Relaxed surfaces of Mo3O8 (P21/m)

Miller indices refer to the conventional cell with roughly a = 3.9 Å, b = 19.6 Å, c = 4.1 Å, beta = 90.2°. A slab's termination, or an adsorbate's site, needn't be the most stable one. Unless it was free, the lattice is the bulk crystal's, which may come from another functional.

A (001) slab with OH added as an adsorbate (HMo24O65, net moment 1 μB), relaxed in r2SCAN+U with the first 32 atoms held:
90
Lattice="7.7371 0 0 0 19.6433 0 0 0 22.8455" pbc="T T F"
O 2.882 1.211 5.941
O 6.751 1.21 5.941
O 2.883 8.612 5.94
O 6.75 8.612 5.941
O 1.026 14.733 6.018
O 4.888 14.733 6.018
Mo 2.883 1.222 7.595
Mo 6.751 1.222 7.595
Mo 2.883 8.601 7.595
Mo 6.751 8.6 7.595
O 0.951 0.781 8.027
O 4.82 0.781 8.026
O 2.884 3.151 7.977
O 6.753 3.151 7.975
O 2.883 6.672 7.976
O 6.753 6.672 7.976
O 0.951 9.042 8.026
O 4.819 9.042 8.027
O 0.958 12.792 7.956
O 4.827 12.792 7.956
O 2.89 14.733 7.979
O 6.759 14.733 7.973
O 0.958 16.675 7.955
O 4.827 16.674 7.956
O 2.887 10.65 8.086
O 6.756 10.649 8.086
O 2.887 18.817 8.087
O 6.756 18.817 8.087
O 0.985 4.911 8.355
O 4.853 4.912 8.35
Mo 3.1 4.911 8.59
Mo 6.968 4.911 8.589
Mo 1.11 14.727 7.682
Mo 4.982 14.729 7.679
Mo 0.95 11.024 8.587
Mo 4.818 11.032 8.597
Mo 0.949 18.439 8.569
Mo 4.817 18.43 8.598
O 2.899 1.28 10.038
O 6.747 1.286 10.036
O 2.909 8.529 10.031
O 6.755 8.527 10.03
O 4.938 14.723 10.074
O 2.953 4.909 10.293
O 6.818 4.908 10.293
O 0.964 10.965 10.27
O 4.829 11.046 10.29
O 0.881 14.715 10.294
O 4.822 18.411 10.296
O 0.962 18.526 10.254
Mo 2.887 1.242 11.728
Mo 6.772 1.249 11.727
Mo 2.921 8.558 11.723
Mo 6.763 8.555 11.722
Mo 4.667 14.717 11.764
O 2.931 14.693 11.883
Mo 0.739 14.521 12.02
O 0.867 16.755 12.122
O 4.823 0.832 12.229
O 0.957 0.885 12.224
O 0.972 8.886 12.241
O 4.839 8.95 12.235
O 0.906 12.712 12.229
O 2.903 10.521 12.329
O 6.776 10.51 12.332
O 4.866 12.925 12.33
O 6.75 14.716 12.323
O 4.84 16.526 12.329
O 2.84 18.896 12.341
O 6.803 18.922 12.343
O 2.901 2.974 12.398
O 6.757 2.976 12.407
O 0.962 4.905 12.393
O 4.827 4.893 12.395
O 2.918 6.822 12.406
O 6.75 6.822 12.408
Mo 2.737 4.905 12.693
Mo 6.601 4.904 12.696
Mo 4.843 11.003 12.733
Mo 0.952 18.386 12.656
Mo 4.829 18.437 12.716
Mo 0.969 10.882 12.793
O 1.368 14.913 13.831
O 0.941 18.296 14.326
O 2.823 4.895 14.353
O 6.692 4.899 14.356
O 0.975 10.906 14.45
O 4.842 11.003 14.386
H 0.667 15.165 14.444
O 4.832 18.463 14.367

A (001) slab with OH added as an adsorbate (HMo24O65, net moment 1 μB), relaxed in r2SCAN+U with the first 32 atoms held:
90
Lattice="7.7371 0 0 0 19.6433 0 0 0 22.8455" pbc="T T F"
O 2.882 1.211 5.941
O 6.751 1.21 5.941
O 2.883 8.612 5.94
O 6.75 8.612 5.941
O 1.026 14.733 6.018
O 4.888 14.733 6.018
Mo 2.883 1.222 7.595
Mo 6.751 1.222 7.595
Mo 2.883 8.601 7.595
Mo 6.751 8.6 7.595
O 0.951 0.781 8.027
O 4.82 0.781 8.026
O 2.884 3.151 7.977
O 6.753 3.151 7.975
O 2.883 6.672 7.976
O 6.753 6.672 7.976
O 0.951 9.042 8.026
O 4.819 9.042 8.027
O 0.958 12.792 7.956
O 4.827 12.792 7.956
O 2.89 14.733 7.979
O 6.759 14.733 7.973
O 0.958 16.675 7.955
O 4.827 16.674 7.956
O 2.887 10.65 8.086
O 6.756 10.649 8.086
O 2.887 18.817 8.087
O 6.756 18.817 8.087
O 0.985 4.911 8.355
O 4.853 4.912 8.35
Mo 3.1 4.911 8.59
Mo 6.968 4.911 8.589
Mo 1.111 14.727 7.683
Mo 4.983 14.729 7.679
Mo 0.95 11.025 8.586
Mo 4.819 11.032 8.596
Mo 0.949 18.439 8.568
Mo 4.818 18.43 8.598
O 2.9 1.28 10.038
O 6.747 1.286 10.039
O 2.91 8.529 10.033
O 6.756 8.529 10.032
O 4.931 14.725 10.068
O 2.953 4.91 10.293
O 6.818 4.907 10.293
O 0.964 10.96 10.269
O 4.83 11.046 10.289
O 0.88 14.717 10.279
O 4.823 18.41 10.296
O 0.961 18.53 10.254
Mo 2.888 1.242 11.728
Mo 6.772 1.249 11.73
Mo 2.922 8.56 11.724
Mo 6.764 8.557 11.723
Mo 4.665 14.717 11.759
O 2.928 14.695 11.879
Mo 0.741 14.523 12.007
O 0.871 16.752 12.115
O 4.823 0.832 12.23
O 0.959 0.885 12.227
O 0.973 8.888 12.242
O 4.84 8.952 12.236
O 0.913 12.715 12.218
O 2.904 10.523 12.326
O 6.777 10.513 12.331
O 4.865 12.928 12.328
O 6.75 14.719 12.298
O 4.838 16.525 12.328
O 2.841 18.893 12.337
O 6.804 18.919 12.343
O 2.901 2.975 12.393
O 6.758 2.974 12.41
O 0.96 4.906 12.393
O 4.829 4.893 12.394
O 2.919 6.822 12.406
O 6.75 6.824 12.409
Mo 2.738 4.906 12.691
Mo 6.603 4.906 12.696
Mo 4.844 11.006 12.732
Mo 0.954 18.384 12.65
Mo 4.829 18.436 12.715
Mo 0.971 10.888 12.788
O 1.345 14.907 13.828
O 0.945 18.285 14.32
O 2.826 4.893 14.351
O 6.692 4.901 14.357
O 0.977 10.917 14.445
O 4.841 11.008 14.385
H 0.678 15.27 14.42
O 4.831 18.462 14.366

A (001) slab with O added as an adsorbate (Mo24O65), relaxed in r2SCAN+U with the first 32 atoms held:
89
Lattice="7.7371 0 0 0 19.6433 0 0 0 22.8455" pbc="T T F"
O 2.882 1.211 5.941
O 6.751 1.21 5.941
O 2.883 8.612 5.94
O 6.75 8.612 5.941
O 1.026 14.733 6.018
O 4.888 14.733 6.018
Mo 2.883 1.222 7.595
Mo 6.751 1.222 7.595
Mo 2.883 8.601 7.595
Mo 6.751 8.6 7.595
O 0.951 0.781 8.027
O 4.82 0.781 8.026
O 2.884 3.151 7.977
O 6.753 3.151 7.975
O 2.883 6.672 7.976
O 6.753 6.672 7.976
O 0.951 9.042 8.026
O 4.819 9.042 8.027
O 0.958 12.792 7.956
O 4.827 12.792 7.956
O 2.89 14.733 7.979
O 6.759 14.733 7.973
O 0.958 16.675 7.955
O 4.827 16.674 7.956
O 2.887 10.65 8.086
O 6.756 10.649 8.086
O 2.887 18.817 8.087
O 6.756 18.817 8.087
O 0.985 4.911 8.355
O 4.853 4.912 8.35
Mo 3.1 4.911 8.59
Mo 6.968 4.911 8.589
Mo 1.099 14.738 7.682
Mo 4.961 14.742 7.664
Mo 0.952 11.027 8.59
Mo 4.821 11.026 8.591
Mo 0.95 18.446 8.589
Mo 4.818 18.446 8.615
O 2.89 1.32 9.988
O 6.735 1.319 10.004
O 2.946 8.511 9.99
O 6.831 8.508 9.999
O 0.915 14.664 10.155
O 2.955 4.919 10.296
O 6.82 4.918 10.294
O 0.974 10.963 10.28
O 4.852 10.985 10.278
O 0.964 18.527 10.273
O 4.831 18.453 10.299
O 4.502 14.703 10.968
Mo 2.865 1.344 11.68
Mo 6.764 1.373 11.699
Mo 3.015 8.532 11.679
Mo 6.845 8.506 11.693
Mo 0.879 14.45 11.872
O 0.947 1.023 12.167
O 4.801 1.056 12.205
O 4.924 8.848 12.162
O 1.071 8.863 12.208
O 0.994 12.67 12.279
O 2.892 3.046 12.401
O 4.85 4.939 12.44
O 0.966 4.951 12.446
O 2.953 6.832 12.407
O 3.046 10.475 12.366
O 5.244 12.559 12.4
O 0.678 17.024 12.379
O 6.793 3.05 12.454
O 6.826 6.832 12.465
O 6.84 10.372 12.454
Mo 5.093 15.128 12.523
O 2.846 19.092 12.471
O 6.955 14.848 12.636
O 2.254 15.136 12.571
O 6.759 19.203 12.572
Mo 2.738 4.942 12.729
O 4.958 16.969 12.703
Mo 6.611 4.943 12.77
Mo 1.071 10.805 12.81
Mo 4.948 10.939 12.788
Mo 0.929 18.632 12.85
Mo 4.805 18.838 13.038
O 4.337 14.442 13.87
O 2.84 4.935 14.389
O 6.683 4.936 14.431
O 1.115 10.806 14.46
O 4.893 10.877 14.458
O 0.974 18.622 14.521
O 4.738 19.037 14.676

A (001) slab with O added as an adsorbate (Mo24O65), relaxed in r2SCAN+U with the first 32 atoms held:
89
Lattice="7.7371 0 0 0 19.6433 0 0 0 22.8455" pbc="T T F"
O 2.882 1.211 5.941
O 6.751 1.21 5.941
O 2.883 8.612 5.94
O 6.75 8.612 5.941
O 1.026 14.733 6.018
O 4.888 14.733 6.018
Mo 2.883 1.222 7.595
Mo 6.751 1.222 7.595
Mo 2.883 8.601 7.595
Mo 6.751 8.6 7.595
O 0.951 0.781 8.027
O 4.82 0.781 8.026
O 2.884 3.151 7.977
O 6.753 3.151 7.975
O 2.883 6.672 7.976
O 6.753 6.672 7.976
O 0.951 9.042 8.026
O 4.819 9.042 8.027
O 0.958 12.792 7.956
O 4.827 12.792 7.956
O 2.89 14.733 7.979
O 6.759 14.733 7.973
O 0.958 16.675 7.955
O 4.827 16.674 7.956
O 2.887 10.65 8.086
O 6.756 10.649 8.086
O 2.887 18.817 8.087
O 6.756 18.817 8.087
O 0.985 4.911 8.355
O 4.853 4.912 8.35
Mo 3.1 4.911 8.59
Mo 6.968 4.911 8.589
Mo 1.112 14.728 7.682
Mo 4.979 14.735 7.679
Mo 0.951 11.028 8.59
Mo 4.82 11.031 8.6
Mo 0.952 18.43 8.595
Mo 4.822 18.443 8.565
O 2.95 1.287 10.03
O 6.853 1.286 10.046
O 2.898 8.51 10.008
O 6.759 8.521 10.03
O 0.76 14.716 10.028
O 4.852 18.561 10.244
O 2.962 4.902 10.295
O 6.826 4.903 10.293
O 0.974 10.987 10.283
O 4.843 11.022 10.291
O 0.976 18.417 10.291
O 4.77 14.828 10.464
Mo 3.013 1.225 11.718
Mo 6.882 1.248 11.738
Mo 2.904 8.525 11.699
Mo 6.779 8.508 11.723
Mo 1.013 14.654 11.725
O 2.65 14.188 11.878
O 5.251 16.83 12.066
O 1.095 0.812 12.232
O 4.943 0.895 12.227
O 0.978 8.917 12.179
O 4.825 8.862 12.213
Mo 5.091 14.622 12.177
O 1.11 16.478 12.233
O 2.97 10.504 12.342
O 0.617 12.747 12.259
O 3.069 18.867 12.297
O 2.952 2.96 12.392
O 6.859 2.965 12.445
O 0.994 4.877 12.404
O 4.879 4.875 12.401
O 2.91 6.797 12.376
O 6.814 6.798 12.427
O 6.688 10.411 12.448
O 6.857 18.968 12.39
O 4.97 12.641 12.481
O 6.852 14.704 12.527
Mo 2.772 4.876 12.687
Mo 6.648 4.875 12.724
Mo 0.947 10.974 12.725
Mo 1.093 18.396 12.678
Mo 4.969 18.412 12.661
Mo 4.824 10.907 12.798
O 4.196 15.193 13.517
O 2.873 4.887 14.346
O 4.914 18.278 14.323
O 1.112 18.373 14.327
O 6.721 4.89 14.385
O 1.038 10.862 14.378
O 4.771 10.781 14.456

A (001) slab with O added as an adsorbate (Mo24O65), relaxed in r2SCAN+U with the first 32 atoms held:
89
Lattice="7.7371 0 0 0 19.6433 0 0 0 22.8455" pbc="T T F"
O 2.882 1.211 5.941
O 6.751 1.21 5.941
O 2.883 8.612 5.94
O 6.75 8.612 5.941
O 1.026 14.733 6.018
O 4.888 14.733 6.018
Mo 2.883 1.222 7.595
Mo 6.751 1.222 7.595
Mo 2.883 8.601 7.595
Mo 6.751 8.6 7.595
O 0.951 0.781 8.027
O 4.82 0.781 8.026
O 2.884 3.151 7.977
O 6.753 3.151 7.975
O 2.883 6.672 7.976
O 6.753 6.672 7.976
O 0.951 9.042 8.026
O 4.819 9.042 8.027
O 0.958 12.792 7.956
O 4.827 12.792 7.956
O 2.89 14.733 7.979
O 6.759 14.733 7.973
O 0.958 16.675 7.955
O 4.827 16.674 7.956
O 2.887 10.65 8.086
O 6.756 10.649 8.086
O 2.887 18.817 8.087
O 6.756 18.817 8.087
O 0.985 4.911 8.355
O 4.853 4.912 8.35
Mo 3.1 4.911 8.59
Mo 6.968 4.911 8.589
Mo 1.1 14.721 7.681
Mo 4.963 14.712 7.663
Mo 0.948 11.03 8.623
Mo 4.817 11.015 8.615
Mo 0.953 18.429 8.593
Mo 4.822 18.438 8.581
O 2.963 1.279 9.998
O 6.842 1.279 10
O 2.921 8.522 10.008
O 6.745 8.523 10.024
O 0.832 14.941 10.035
O 2.959 4.881 10.297
O 6.824 4.888 10.296
O 4.831 10.995 10.296
O 0.943 11.068 10.304
O 0.976 18.436 10.288
O 4.852 18.488 10.271
O 4.502 14.464 10.855
Mo 3.042 1.226 11.685
Mo 6.862 1.24 11.692
Mo 2.898 8.41 11.697
Mo 6.796 8.38 11.715
Mo 0.852 15.021 11.758
O 1.093 0.896 12.209
O 4.951 0.89 12.169
O 0.982 8.674 12.161
O 4.834 8.682 12.247
O 2.103 14.03 12.286
O 5.239 16.803 12.263
O 2.985 2.918 12.427
O 0.987 4.796 12.438
O 4.866 4.806 12.438
O 2.931 6.699 12.384
O 6.807 6.694 12.443
Mo 5.099 14.118 12.42
O 1.108 16.721 12.389
O 3.061 18.927 12.373
O 6.868 19.003 12.445
O 6.842 2.916 12.46
O 6.975 14.436 12.457
Mo 2.756 4.81 12.727
O 2.865 10.205 12.695
Mo 4.973 18.413 12.727
Mo 6.626 4.803 12.76
O 6.816 10.089 12.772
O 4.991 12.308 12.771
Mo 1.102 18.616 12.847
Mo 4.849 10.453 13.207
Mo 0.985 10.469 13.331
O 0.753 12.131 13.386
O 4.263 14.878 13.67
O 2.853 4.834 14.387
O 6.705 4.815 14.421
O 4.923 18.391 14.398
O 1.126 18.667 14.497
O 4.793 10.252 14.846
O 1.041 9.96 14.925

A (001) slab with O added as an adsorbate (Mo24O65), relaxed in r2SCAN+U with the first 32 atoms held:
89
Lattice="7.7371 0 0 0 19.6433 0 0 0 22.8455" pbc="T T F"
O 2.882 1.211 5.941
O 6.751 1.21 5.941
O 2.883 8.612 5.94
O 6.75 8.612 5.941
O 1.026 14.733 6.018
O 4.888 14.733 6.018
Mo 2.883 1.222 7.595
Mo 6.751 1.222 7.595
Mo 2.883 8.601 7.595
Mo 6.751 8.6 7.595
O 0.951 0.781 8.027
O 4.82 0.781 8.026
O 2.884 3.151 7.977
O 6.753 3.151 7.975
O 2.883 6.672 7.976
O 6.753 6.672 7.976
O 0.951 9.042 8.026
O 4.819 9.042 8.027
O 0.958 12.792 7.956
O 4.827 12.792 7.956
O 2.89 14.733 7.979
O 6.759 14.733 7.973
O 0.958 16.675 7.955
O 4.827 16.674 7.956
O 2.887 10.65 8.086
O 6.756 10.649 8.086
O 2.887 18.817 8.087
O 6.756 18.817 8.087
O 0.985 4.911 8.355
O 4.853 4.912 8.35
Mo 3.1 4.911 8.59
Mo 6.968 4.911 8.589
Mo 1.101 14.717 7.681
Mo 4.964 14.711 7.664
Mo 0.948 11.029 8.623
Mo 4.817 11.015 8.614
Mo 0.954 18.426 8.594
Mo 4.823 18.438 8.579
O 2.965 1.277 9.999
O 6.842 1.278 10.005
O 2.925 8.535 10.015
O 6.749 8.535 10.025
O 0.818 14.926 10.03
O 2.96 4.88 10.297
O 6.825 4.883 10.296
O 4.832 11 10.294
O 0.943 11.074 10.303
O 0.979 18.429 10.292
O 4.855 18.489 10.269
O 4.521 14.415 10.849
Mo 3.042 1.217 11.685
Mo 6.864 1.235 11.696
Mo 2.903 8.407 11.705
Mo 6.804 8.384 11.716
Mo 0.85 14.983 11.754
O 1.096 0.88 12.208
O 4.952 0.883 12.177
O 0.987 8.67 12.164
O 5.25 16.793 12.249
O 4.843 8.679 12.254
O 2.098 13.972 12.255
O 2.982 2.914 12.421
O 0.992 4.798 12.435
O 4.87 4.796 12.433
O 2.941 6.695 12.383
O 6.807 6.693 12.427
Mo 5.102 14.074 12.42
O 1.122 16.68 12.383
O 3.065 18.908 12.354
O 6.87 18.99 12.426
O 6.853 2.913 12.466
O 6.976 14.391 12.461
Mo 2.76 4.804 12.723
Mo 4.974 18.4 12.714
Mo 6.63 4.8 12.755
O 6.829 10.083 12.804
O 2.869 10.173 12.752
O 4.976 12.271 12.805
Mo 1.103 18.586 12.819
Mo 4.857 10.421 13.256
Mo 0.99 10.427 13.397
O 0.795 12.091 13.515
O 4.262 14.865 13.648
O 2.857 4.827 14.384
O 6.709 4.825 14.416
O 4.926 18.378 14.385
O 1.124 18.626 14.469
O 4.817 10.199 14.893
O 1.032 9.854 14.97

A (001) slab with O2H added as an adsorbate (HMo24O66, net moment 1 μB), relaxed in r2SCAN+U with the first 32 atoms held:
91
Lattice="7.7371 0 0 0 19.6433 0 0 0 22.8455" pbc="T T F"
O 2.882 1.211 5.941
O 6.751 1.21 5.941
O 2.883 8.612 5.94
O 6.75 8.612 5.941
O 1.026 14.733 6.018
O 4.888 14.733 6.018
Mo 2.883 1.222 7.595
Mo 6.751 1.222 7.595
Mo 2.883 8.601 7.595
Mo 6.751 8.6 7.595
O 0.951 0.781 8.027
O 4.82 0.781 8.026
O 2.884 3.151 7.977
O 6.753 3.151 7.975
O 2.883 6.672 7.976
O 6.753 6.672 7.976
O 0.951 9.042 8.026
O 4.819 9.042 8.027
O 0.958 12.792 7.956
O 4.827 12.792 7.956
O 2.89 14.733 7.979
O 6.759 14.733 7.973
O 0.958 16.675 7.955
O 4.827 16.674 7.956
O 2.887 10.65 8.086
O 6.756 10.649 8.086
O 2.887 18.817 8.087
O 6.756 18.817 8.087
O 0.985 4.911 8.355
O 4.853 4.912 8.35
Mo 3.1 4.911 8.59
Mo 6.968 4.911 8.589
Mo 1.112 14.733 7.679
Mo 4.98 14.733 7.677
Mo 0.951 11.032 8.591
Mo 4.819 11.035 8.598
Mo 0.951 18.434 8.59
Mo 4.82 18.431 8.599
O 2.912 1.263 10.05
O 6.774 1.262 10.052
O 2.912 8.56 10.05
O 6.773 8.56 10.051
O 0.907 14.729 10.103
O 4.791 14.731 10.079
O 2.958 4.912 10.293
O 6.822 4.911 10.293
O 0.967 11.028 10.28
O 4.835 11.07 10.29
O 0.967 18.441 10.28
O 4.837 18.395 10.291
Mo 2.925 1.223 11.742
Mo 6.792 1.223 11.744
Mo 2.925 8.598 11.742
Mo 6.792 8.598 11.742
Mo 0.779 14.731 11.81
Mo 4.651 14.731 11.78
O 2.895 14.731 12.039
O 6.758 14.729 12.073
O 0.989 0.844 12.256
O 4.856 0.836 12.256
O 0.988 8.975 12.254
O 4.856 8.984 12.255
O 2.926 10.585 12.317
O 6.789 10.584 12.319
O 0.979 12.901 12.262
O 0.977 16.564 12.25
O 2.927 18.877 12.312
O 6.79 18.879 12.322
O 2.917 2.974 12.395
O 6.783 2.974 12.397
O 0.981 4.911 12.375
O 4.85 4.91 12.378
O 2.918 6.847 12.396
O 6.783 6.847 12.395
O 4.854 12.957 12.373
O 4.857 16.505 12.371
Mo 2.757 4.911 12.674
Mo 6.625 4.911 12.675
Mo 0.993 11.028 12.737
Mo 4.86 11.031 12.75
Mo 0.994 18.432 12.73
Mo 4.86 18.431 12.747
O 0.854 14.719 14.246
O 2.846 4.91 14.336
O 6.717 4.911 14.336
O 4.858 11.022 14.406
O 0.997 11.057 14.396
O 1.005 18.389 14.391
O 4.853 18.437 14.405
O 1.954 15.208 14.789
H 1.776 15.178 15.751

A (001) slab with O2H added as an adsorbate (HMo24O66, net moment 1 μB), relaxed in r2SCAN+U with the first 32 atoms held:
91
Lattice="7.7371 0 0 0 19.6433 0 0 0 22.8455" pbc="T T F"
O 2.882 1.211 5.941
O 6.751 1.21 5.941
O 2.883 8.612 5.94
O 6.75 8.612 5.941
O 1.026 14.733 6.018
O 4.888 14.733 6.018
Mo 2.883 1.222 7.595
Mo 6.751 1.222 7.595
Mo 2.883 8.601 7.595
Mo 6.751 8.6 7.595
O 0.951 0.781 8.027
O 4.82 0.781 8.026
O 2.884 3.151 7.977
O 6.753 3.151 7.975
O 2.883 6.672 7.976
O 6.753 6.672 7.976
O 0.951 9.042 8.026
O 4.819 9.042 8.027
O 0.958 12.792 7.956
O 4.827 12.792 7.956
O 2.89 14.733 7.979
O 6.759 14.733 7.973
O 0.958 16.675 7.955
O 4.827 16.674 7.956
O 2.887 10.65 8.086
O 6.756 10.649 8.086
O 2.887 18.817 8.087
O 6.756 18.817 8.087
O 0.985 4.911 8.355
O 4.853 4.912 8.35
Mo 3.1 4.911 8.59
Mo 6.968 4.911 8.589
Mo 1.11 14.726 7.682
Mo 4.982 14.729 7.679
Mo 0.95 11.025 8.587
Mo 4.819 11.033 8.595
Mo 0.95 18.437 8.573
Mo 4.818 18.431 8.597
O 2.903 1.28 10.039
O 6.749 1.284 10.037
O 2.91 8.533 10.033
O 6.754 8.53 10.031
O 4.925 14.717 10.064
O 2.953 4.909 10.294
O 6.818 4.907 10.293
O 0.964 10.973 10.27
O 4.829 11.047 10.288
O 0.882 14.715 10.279
O 4.823 18.419 10.294
O 0.962 18.512 10.26
Mo 2.893 1.242 11.729
Mo 6.776 1.246 11.728
Mo 2.921 8.564 11.725
Mo 6.765 8.562 11.722
Mo 4.671 14.722 11.757
O 2.925 14.724 11.872
Mo 0.755 14.549 12.001
O 4.829 0.831 12.233
O 0.963 0.881 12.224
O 0.971 8.894 12.236
O 4.84 8.955 12.239
O 0.919 12.731 12.238
O 0.897 16.742 12.156
O 2.905 10.528 12.325
O 6.775 10.521 12.324
O 4.843 12.931 12.327
O 6.745 14.712 12.269
O 4.855 16.535 12.307
O 2.847 18.896 12.343
O 6.813 18.914 12.338
O 2.904 2.973 12.397
O 6.761 2.974 12.404
O 0.964 4.905 12.39
O 4.83 4.894 12.392
O 2.919 6.824 12.404
O 6.752 6.824 12.403
Mo 2.74 4.908 12.69
Mo 6.604 4.907 12.691
Mo 4.843 11.01 12.732
Mo 0.963 18.389 12.665
Mo 4.837 18.432 12.715
Mo 0.97 10.901 12.78
O 1.274 14.88 13.867
O 2.42 15.595 14.299
O 0.934 18.348 14.337
O 2.827 4.897 14.351
O 6.697 4.901 14.352
O 0.975 10.917 14.438
O 4.845 11.011 14.385
O 4.832 18.451 14.368
H 2.156 15.785 15.212

A (001) slab with O2H added as an adsorbate (HMo24O66, net moment 1 μB), relaxed in r2SCAN+U with the first 32 atoms held:
91
Lattice="7.7371 0 0 0 19.6433 0 0 0 22.8455" pbc="T T F"
O 2.882 1.211 5.941
O 6.751 1.21 5.941
O 2.883 8.612 5.94
O 6.75 8.612 5.941
O 1.026 14.733 6.018
O 4.888 14.733 6.018
Mo 2.883 1.222 7.595
Mo 6.751 1.222 7.595
Mo 2.883 8.601 7.595
Mo 6.751 8.6 7.595
O 0.951 0.781 8.027
O 4.82 0.781 8.026
O 2.884 3.151 7.977
O 6.753 3.151 7.975
O 2.883 6.672 7.976
O 6.753 6.672 7.976
O 0.951 9.042 8.026
O 4.819 9.042 8.027
O 0.958 12.792 7.956
O 4.827 12.792 7.956
O 2.89 14.733 7.979
O 6.759 14.733 7.973
O 0.958 16.675 7.955
O 4.827 16.674 7.956
O 2.887 10.65 8.086
O 6.756 10.649 8.086
O 2.887 18.817 8.087
O 6.756 18.817 8.087
O 0.985 4.911 8.355
O 4.853 4.912 8.35
Mo 3.1 4.911 8.59
Mo 6.968 4.911 8.589
Mo 1.11 14.725 7.681
Mo 4.983 14.729 7.679
Mo 0.95 11.024 8.588
Mo 4.818 11.033 8.596
Mo 0.949 18.437 8.571
Mo 4.818 18.43 8.597
O 2.902 1.281 10.038
O 6.749 1.284 10.038
O 2.908 8.532 10.034
O 6.756 8.531 10.032
O 4.932 14.714 10.064
O 2.953 4.909 10.293
O 6.818 4.908 10.293
O 0.963 10.97 10.27
O 4.83 11.047 10.289
O 0.874 14.714 10.286
O 4.822 18.417 10.295
O 0.962 18.522 10.257
Mo 2.891 1.242 11.729
Mo 6.774 1.248 11.729
Mo 2.92 8.562 11.725
Mo 6.765 8.561 11.723
Mo 4.672 14.719 11.756
O 2.927 14.721 11.869
Mo 0.752 14.541 12.008
O 0.884 16.749 12.136
O 4.827 0.829 12.231
O 0.961 0.883 12.226
O 0.972 8.892 12.242
O 4.84 8.953 12.236
O 0.931 12.725 12.243
O 2.904 10.524 12.329
O 6.777 10.519 12.329
O 4.842 12.927 12.328
O 6.745 14.702 12.286
O 4.86 16.532 12.303
O 2.844 18.895 12.338
O 6.811 18.917 12.343
O 2.905 2.973 12.398
O 6.757 2.975 12.405
O 0.964 4.904 12.389
O 4.829 4.896 12.393
O 2.917 6.824 12.406
O 6.753 6.825 12.406
Mo 2.738 4.907 12.691
Mo 6.602 4.907 12.693
Mo 4.843 11.008 12.733
Mo 0.96 18.387 12.659
Mo 4.834 18.429 12.71
Mo 0.971 10.894 12.792
O 1.274 14.914 13.866
O 2.415 15.643 14.278
O 0.945 18.324 14.333
O 2.824 4.896 14.351
O 6.695 4.901 14.353
O 0.975 10.911 14.449
O 4.845 11.007 14.386
O 4.821 18.445 14.363
H 2.069 16.063 15.079

A (001) slab with OH added as an adsorbate (HMo24O65, net moment 1 μB), relaxed in r2SCAN+U with the first 32 atoms held:
90
Lattice="7.7371 0 0 0 19.6433 0 0 0 22.8455" pbc="T T F"
O 2.882 1.211 5.941
O 6.751 1.21 5.941
O 2.883 8.612 5.94
O 6.75 8.612 5.941
O 1.026 14.733 6.018
O 4.888 14.733 6.018
Mo 2.883 1.222 7.595
Mo 6.751 1.222 7.595
Mo 2.883 8.601 7.595
Mo 6.751 8.6 7.595
O 0.951 0.781 8.027
O 4.82 0.781 8.026
O 2.884 3.151 7.977
O 6.753 3.151 7.975
O 2.883 6.672 7.976
O 6.753 6.672 7.976
O 0.951 9.042 8.026
O 4.819 9.042 8.027
O 0.958 12.792 7.956
O 4.827 12.792 7.956
O 2.89 14.733 7.979
O 6.759 14.733 7.973
O 0.958 16.675 7.955
O 4.827 16.674 7.956
O 2.887 10.65 8.086
O 6.756 10.649 8.086
O 2.887 18.817 8.087
O 6.756 18.817 8.087
O 0.985 4.911 8.355
O 4.853 4.912 8.35
Mo 3.1 4.911 8.59
Mo 6.968 4.911 8.589
Mo 1.117 14.728 7.678
Mo 4.984 14.728 7.678
Mo 0.95 11.039 8.602
Mo 4.82 11.039 8.602
Mo 0.949 18.426 8.598
Mo 4.82 18.426 8.597
O 0.919 14.779 10.029
O 4.784 14.779 10.029
O 2.899 1.265 10.053
O 6.77 1.255 10.063
O 2.911 8.591 10.057
O 6.818 4.79 10.283
O 2.96 4.896 10.3
O 6.78 8.66 10.255
O 0.976 11.14 10.287
O 4.824 11.137 10.287
O 0.956 18.397 10.291
O 4.835 18.397 10.291
Mo 2.909 1.156 11.738
Mo 0.757 14.794 11.732
Mo 4.626 14.798 11.732
Mo 6.782 1.23 11.754
Mo 2.918 8.652 11.759
O 2.875 14.831 11.945
O 6.742 14.782 11.938
Mo 6.792 8.699 11.992
O 6.761 6.699 12.058
O 1.106 9.12 12.203
O 4.729 9.115 12.205
O 0.985 0.826 12.256
O 4.836 0.825 12.252
O 1.043 4.897 12.298
O 4.775 4.894 12.337
O 2.906 6.993 12.298
O 2.917 10.73 12.292
O 6.786 10.747 12.306
O 2.912 18.849 12.311
O 6.771 2.963 12.41
O 0.999 13.073 12.391
O 4.833 13.071 12.387
O 0.956 16.533 12.4
O 4.877 16.531 12.397
O 6.781 18.883 12.364
O 2.91 2.892 12.504
Mo 2.783 4.759 12.641
Mo 6.597 4.971 12.564
Mo 4.84 11.149 12.749
Mo 0.999 11.151 12.75
Mo 0.971 18.441 12.784
Mo 4.857 18.442 12.782
O 6.792 8.49 13.903
O 6.753 5.102 14.228
O 2.838 4.99 14.289
O 1.009 11.116 14.402
O 4.833 11.115 14.4
O 1.005 18.476 14.438
O 4.825 18.476 14.436
H 6.79 7.725 14.487
